Relaxed structures: Fm-3m Rb2Te(110) on Cmcm AgCuS(010)

2 cells of Rb2Te(110) on 3 of AgCuS(010), with [001] along [001]; the film is strained by −1.7% and −4.4% in the plane and +2.9% along its normal. The learned potential PET-MAD placed the film on the substrate, for up to three pairs of terminations. DFT then relaxed up to 6 Å on each side of the interface, with the rest of the substrate held and the rest of the film rigid, and the same atoms of each slab alone.

The strained slab of Fm-3m Rb2Te(110) alone (24 Rb and 12 Te atoms), relaxed in r2SCAN+rVV10:
36
Lattice="0 8.1124 0 -11.8018 0 0 0 0 28.8" pbc="T T F"
Rb -9.038 4.13 6.72
Rb -3.131 4.125 6.728
Rb -9.032 8.045 6.722
Rb -3.135 8.047 6.72
Te -6.085 6.086 6.81
Te -0.186 6.086 6.819
Te -9.032 2.029 9.724
Te -3.138 2.03 9.726
Rb -6.085 4.09 9.804
Rb -0.182 4.084 9.812
Rb -6.082 8.078 9.809
Rb -0.177 8.085 9.812
Rb -9.045 0.039 12.856
Rb -3.144 0.039 12.856
Rb -9.045 4.016 12.855
Rb -3.144 4.016 12.855
Te -6.095 6.084 12.855
Te -0.194 6.084 12.855
Te -9.045 2.027 15.943
Te -3.144 2.027 15.943
Rb -6.095 4.095 15.943
Rb -0.194 4.095 15.943
Rb -6.095 8.072 15.943
Rb -0.194 8.072 15.943
Rb -9.047 0.037 18.986
Rb -3.147 0.037 18.986
Rb -9.046 4.018 18.986
Rb -3.145 4.018 18.986
Te -6.1 6.084 19.08
Te -0.2 6.084 19.08
Te -9.053 2.029 21.985
Te -3.153 2.029 21.985
Rb -6.099 0.068 22.08
Rb -0.198 0.068 22.08
Rb -6.102 3.99 22.081
Rb -0.201 3.99 22.081
